Relaxed structures: amorphous Co67B12Fe11Ta10

A learned potential made each cell by melting and quenching, and DFT then relaxed it at 0 K.

A cell of the glass, with its volume free (B12Co66Fe11Ta10), relaxed in r2SCAN:
99
Lattice="10.3015 0 0 0 10.3015 0 0 0 10.3015" pbc="T T T"
Co 8.274 5.24 0.317
Co 0.063 6.55 0.262
Co 9.516 3.005 0.427
Co 9.016 9.105 0.506
Co 4.321 6.885 0.628
B 4.942 2.197 0.746
Co 6.959 3.049 0.789
Fe 3.727 4.177 0.806
B 2.343 7.634 0.834
Co 5.877 5.225 0.914
Fe 4.986 9.191 1.048
Ta 0.623 0.739 1.17
Co 2.635 9.679 1.311
Co 8.49 1.124 1.639
Fe 1.961 5.762 1.723
Co 1.428 2.974 1.919
Co 7.193 9.334 1.916
Co 9.904 4.672 2.097
Fe 6.144 1.196 2.212
Co 0.866 7.946 2.188
Ta 8.665 7.018 2.281
Ta 3.472 1.425 2.433
B 9.805 2.607 2.362
Co 6.042 7.236 2.504
Co 5.265 3.362 2.618
Co 3.537 7.89 2.628
Co 4.333 5.612 2.746
Co 7.2 4.942 2.75
Co 9.447 9.411 2.884
B 0.422 6.106 3.234
Co 7.996 2.844 3.273
Ta 5.16 9.477 3.629
Co 10.082 1.133 3.705
Ta 2.584 4.062 3.698
Co 7.634 0.427 3.913
Co 2.177 6.701 3.944
Ta 1.809 9.488 3.9
Co 7.599 8.471 4.156
Co 0.062 3.289 4.308
Co 9.077 5.221 4.302
B 4.894 6.905 4.269
Co 1.99 1.656 4.521
Co 5.347 4.662 4.589
Co 10.071 7.571 4.572
Co 7.007 6.382 4.803
Ta 5.889 1.903 4.887
Co 0.903 5.266 5.252
Co 3.727 8.162 5.34
Co 7.436 4.048 5.436
Fe 9.422 9.759 5.39
Co 3.811 0.46 5.526
Co 8.55 1.878 5.488
Co 3.814 3.028 5.624
Co 3.474 5.578 5.628
Co 5.995 9.433 5.874
Fe 1.648 7.373 6.086
Co 1.654 3.335 6.247
Co 0.399 1.356 6.331
Co 8.038 7.957 6.354
Co 1.763 9.736 6.546
Co 9.51 6.161 6.614
Co 5.552 7.023 6.554
Co 9.467 3.757 6.743
B 10.085 8.127 6.666
Fe 5.521 4.477 6.942
Co 7.855 0.198 7.181
Co 6.988 2.434 7.23
B 4.912 2.487 7.179
Co 3.912 9.211 7.435
Co 3.072 1.604 7.607
B 9.016 1.814 7.565
Co 1.368 5.228 7.605
Co 3.411 6.715 7.61
Co 5.433 0.632 7.684
Co 7.424 5.866 7.849
Co 10.045 9.672 7.916
Co 6.612 8.622 8.037
Co 3.287 4.012 8.178
Co 1.084 7.583 8.266
Ta 0.663 2.619 8.568
Co 9.021 7.476 8.712
Co 9.713 5.124 8.785
B 4.905 7.568 8.75
Fe 1.78 0.141 8.947
Co 8.145 3.314 8.915
B 8.264 9.363 8.938
Co 5 5.564 9.002
Fe 5.346 2.985 9.187
B 5.166 9.232 9.235
Co 9.221 0.935 9.444
B 6.71 4.642 9.448
Co 3.16 8.481 9.489
Co 2.523 6.067 9.633
Fe 4.074 0.571 9.772
Ta 6.789 0.594 9.917
Fe 2.685 2.314 10.19
Ta 6.84 7.534 10.237
Co 0.825 8.742 10.205
Co 1.208 4.321 10.272

A cell of the glass, with its volume free (B12Co68Fe11Ta10), relaxed in r2SCAN:
101
Lattice="10.3587 0 0 0 10.3587 0 0 0 10.3587" pbc="T T T"
Co 7.589 3.668 0.105
B 4.282 6.013 0.139
Ta 3.858 9.857 0.18
Ta 5.031 3.715 0.258
Co 6.734 1.156 0.486
Co 8.802 5.761 0.611
Co 0.886 2.602 0.869
Co 2.53 6.92 0.946
Ta 10.259 8.128 0.982
Co 8.91 1.853 1.109
Co 4.988 7.752 1.275
Co 0.842 5.236 1.534
Co 7.548 7.435 1.549
B 5.877 9.629 1.535
Fe 4.684 1.544 1.589
Co 8.006 9.735 1.642
Co 0.007 0.144 1.838
Co 6.67 5.041 1.939
Co 2.133 9.035 1.87
Co 2.327 1.012 2.048
Fe 2.743 3.503 2.15
Co 4.25 5.484 2.091
Co 6.833 2.682 2.337
Ta 8.986 3.991 2.456
B 9.542 6.538 2.534
B 5.039 3.625 2.601
B 5.905 6.651 2.754
Co 6.452 0.54 3.003
Co 0.542 2.24 3.107
Co 1.113 7.259 3.136
B 2.207 5.492 3.177
Ta 4.147 9.901 3.218
Co 3.521 7.339 3.336
Co 6.395 8.471 3.37
Co 9.048 8.569 3.445
Co 7.871 6.308 3.693
Ta 8.968 0.835 3.793
Co 4.598 2.1 3.935
Co 0.054 5.272 3.934
Co 1.026 10.068 3.958
Co 3.843 4.409 4.165
Co 6.492 4.334 4.324
Co 1.651 3.63 4.461
Co 5.256 6.379 4.636
Co 6.918 2.05 4.722
Co 9.388 3.137 4.846
Co 2.245 8.399 4.95
Co 10.041 7.249 5.089
Fe 7.052 10.073 5.245
Co 2.031 6.017 5.324
Co 4.814 8.762 5.263
Co 3.184 0.272 5.54
B 5.179 0.707 5.457
Co 0.818 1.507 5.715
B 0.32 4.426 5.737
Ta 7.272 7.706 5.681
Co 3.136 2.529 5.81
Fe 8.721 5.354 5.775
Co 9.673 9.486 5.901
Co 5.318 3.153 6.111
B 1.334 9.88 6.241
Co 8.735 1.27 6.319
Fe 3.9 4.928 6.428
Fe 7.673 3.418 6.572
Co 6.379 5.381 6.633
Co 4.652 7.081 6.838
Co 1.822 3.953 7.019
Co 0.888 7.815 6.956
B 4.491 1.431 7.052
Fe 6.591 1.387 7.118
Co 2.99 8.692 7.178
Co 9.866 3.233 7.313
Co 0.258 5.57 7.397
Co 8.955 7.226 7.435
Ta 5.3 9.591 7.553
Co 7.955 9.513 7.695
Co 10.265 0.729 7.933
Co 2.52 6.365 7.852
Ta 2.561 0.594 8.016
Co 3.775 3.104 8.191
Fe 6.591 7.241 8.218
Co 6.292 3.617 8.428
Co 8.214 5.212 8.538
Co 4.701 5.364 8.577
Co 10.191 8.916 8.603
Co 8.272 2.108 8.807
Co 1.265 2.561 8.783
B 6.992 0.428 8.945
Co 5.099 1.294 9.164
Co 4.311 7.632 9.237
Fe 1.982 8.289 9.374
Co 0.327 6.471 9.471
Co 8.387 7.76 9.66
B 10.056 1.676 9.776
Fe 9.937 4.02 9.793
Ta 2.353 4.739 9.819
Co 8.842 10.311 9.924
Co 6.394 9.099 9.958
Co 1.154 0.174 10.146
Co 6.429 6.074 10.179
Fe 3.003 2.061 10.287

A cell of the glass, with its volume free (B12Co66Fe11Ta10), relaxed in r2SCAN:
99
Lattice="10.3142 0 0 0 10.3142 0 0 0 10.3142" pbc="T T T"
Co 0.777 5.056 0.024
Co 8.64 5.347 0.229
Ta 6.101 1.106 0.432
Co 3.747 7.385 0.368
Co 4.495 3.223 0.451
Co 7.325 3.413 0.467
Fe 3.054 5.208 0.468
Fe 5.701 5.364 0.551
Co 8.75 1.233 0.717
Co 1.984 3.004 0.668
Fe 7.264 7.352 0.682
Co 3.431 0.948 0.82
Co 0.866 0.991 0.919
Co 5.435 8.949 1.312
Co 9.786 3.235 1.428
Co 1.332 7.109 1.389
Co 10.12 9.276 1.53
B 10.127 5.791 1.562
Fe 2.88 9.114 1.74
Co 7.547 9.897 2.147
B 5.465 2.808 2.18
Co 9.055 7.271 2.232
B 1.019 2.33 2.515
Co 5.514 6.84 2.549
Co 7.429 2.24 2.622
Co 4.114 4.627 2.588
Co 8.595 4.935 2.56
Co 3.254 2.482 2.721
Ta 1.447 4.625 2.708
Co 6.412 4.573 2.657
Co 3.194 6.802 2.702
B 7.115 8.04 2.747
Ta 5.047 0.603 2.938
Co 1.8 0.378 3.001
B 4.256 8.577 3.099
Ta 9.547 0.811 3.253
Ta 1.039 8.165 3.708
Co 9.741 3.364 3.857
Co 8.703 8.685 4.008
Co 9.779 5.98 4.348
Co 5.949 8.88 4.258
Co 5.627 2.787 4.419
Co 7.193 6.736 4.432
B 3.746 1.699 4.572
B 7.988 2.474 4.551
Co 2.333 6.016 4.634
Co 3.245 9.86 4.622
Co 7.155 0.624 4.672
Co 7.658 4.451 4.7
Fe 5.128 5.337 4.664
Ta 1.412 2.122 4.826
Co 3.288 3.798 4.815
Co 4.126 7.517 4.822
B 1.034 4.478 4.963
B 5.054 0.656 5.207
B 8.965 10.012 5.406
Co 0.736 10.021 5.459
Co 9.362 1.549 5.643
Co 2.224 7.977 6.137
Fe 9.713 8.104 6.128
Co 7.327 8.978 6.207
Ta 9.621 3.999 6.361
Co 0.781 6.117 6.386
Co 7.334 2.629 6.471
Co 3.17 1.417 6.608
Co 3.603 5.657 6.598
Co 8.298 6.25 6.561
Fe 6.429 4.724 6.734
Co 4.556 3.328 6.775
Co 1.91 3.815 6.768
Ta 5.783 7.145 6.821
Co 5.899 1.073 6.95
Ta 4.308 9.423 6.898
Co 0.753 1.579 7.316
B 9.028 2.085 7.523
Fe 8.856 10.246 7.496
Co 1.825 9.776 7.659
Co 0.666 7.8 8.116
Co 8.24 7.981 8.331
Co 8.152 3.886 8.417
Co 1.881 5.505 8.365
Co 9.717 5.714 8.426
Co 3.204 7.561 8.365
Co 6.372 9.75 8.501
Co 4.476 1.393 8.746
Fe 4.577 5.432 8.722
Fe 3.043 3.348 8.789
Co 5.894 3.322 8.793
Co 7.697 1.532 8.899
Co 7.115 5.908 8.869
Co 2.156 1.155 9.18
Ta 10.289 2.846 9.316
Co 5.637 7.736 9.307
Co 10.185 10.251 9.354
Co 4.037 9.56 9.572
B 1.781 6.982 9.774
Co 1.712 9.02 10.028
Co 8.048 9.479 10.132
Fe 9.835 7.5 10.163

A cell of the glass, with its volume free (B12Co68Fe11Ta10), relaxed in r2SCAN:
101
Lattice="10.3794 0 0 0 10.3794 0 0 0 10.3794" pbc="T T T"
Co 1.753 1.515 0.131
Co 3.145 3.52 0.101
Co 1.617 5.337 0.097
Co 4.851 5.697 0.323
Co 7.202 6.726 0.413
Co 0.819 9.37 0.432
Co 8.611 3.148 0.463
B 6.355 8.656 0.556
Co 8.453 9.27 0.724
B 0.999 7.337 0.776
Co 4.591 9.736 0.976
Co 5.367 3.6 1.111
B 10.166 4.277 1.102
Co 2.976 7.262 1.345
Co 1.358 3.256 1.617
Co 5.879 1.535 1.67
Co 9.571 7.471 1.679
Co 8.212 1.137 1.812
Co 8.33 5.211 1.818
Co 2.63 0.288 1.857
Fe 5.342 7.544 1.912
Co 0.154 0.668 1.994
Co 3.269 4.903 1.998
Fe 0.832 5.796 2.239
Co 6.637 9.739 2.267
Co 3.511 2.448 2.6
Fe 7.487 3.223 2.696
Fe 5.925 5.176 2.852
Ta 1.159 8.7 2.932
B 4.131 6.384 3.01
Ta 7.527 7.438 3.143
Co 9.865 3.845 3.169
Co 3.738 8.715 3.193
Co 8.901 9.619 3.185
Co 4.722 0.382 3.295
B 5.384 2.827 3.282
B 9.481 5.909 3.279
Co 1.062 2.022 3.579
Fe 1.955 4.141 3.862
Co 2.414 6.487 3.883
Co 6.854 1.118 3.966
B 0.115 0.223 4.079
Co 9.076 1.72 4.174
Co 4.196 4.38 4.344
Co 9.732 7.512 4.305
Co 8.047 5.207 4.405
Ta 2.557 0.435 4.516
Co 6.393 9.262 4.512
Fe 6.622 3.208 4.981
B 0.37 3.269 5.003
Ta 4.974 7.266 4.969
Co 4.589 2.013 5.118
Co 0.247 5.388 5.121
B 1.134 7.351 5.298
Co 2.845 8.408 5.424
Co 0.64 9.311 5.511
Co 5.954 5.29 5.65
Ta 8.591 9.761 5.671
Co 8.885 3.537 5.774
Co 7.621 7.138 5.84
Co 2.419 2.804 5.867
Co 4.643 10.023 5.9
Fe 0.363 1.332 5.976
Ta 2.752 5.882 6.34
Co 6.545 1.007 6.546
B 7.663 5.052 6.62
Co 9.927 7.37 6.674
Co 4.369 4.008 6.779
B 9.384 5.355 6.753
Co 6.332 8.749 6.902
Co 2.533 10.304 6.98
Co 0.49 3.646 7.086
Co 8.828 1.727 7.323
Co 6.661 3.359 7.328
Co 1.567 8.065 7.411
Co 3.982 8.133 7.545
B 8.297 8.247 7.494
Fe 4.273 1.746 7.617
Fe 0.069 9.992 7.74
Ta 5.794 6.171 7.94
Co 1.358 1.631 8.178
Fe 0.619 5.713 8.215
Co 8.28 6.291 8.201
Co 2.532 3.689 8.26
Fe 7.913 10.221 8.272
Co 8.816 3.906 8.359
Co 5.249 10.121 8.535
Co 3.433 5.738 8.823
Co 5.011 3.726 9.073
Co 7.064 8.294 9.139
Co 7.025 2.151 9.236
Ta 9.776 7.989 9.371
Ta 2.798 9.865 9.431
Co 2.124 7.49 9.496
Co 0.414 3.432 9.606
Co 4.698 7.864 9.789
Ta 9.645 0.996 9.926
Co 7.067 4.605 9.874
Co 4.407 1.518 10.14
Co 9.462 5.572 10.169
Co 6.708 0.204 10.334
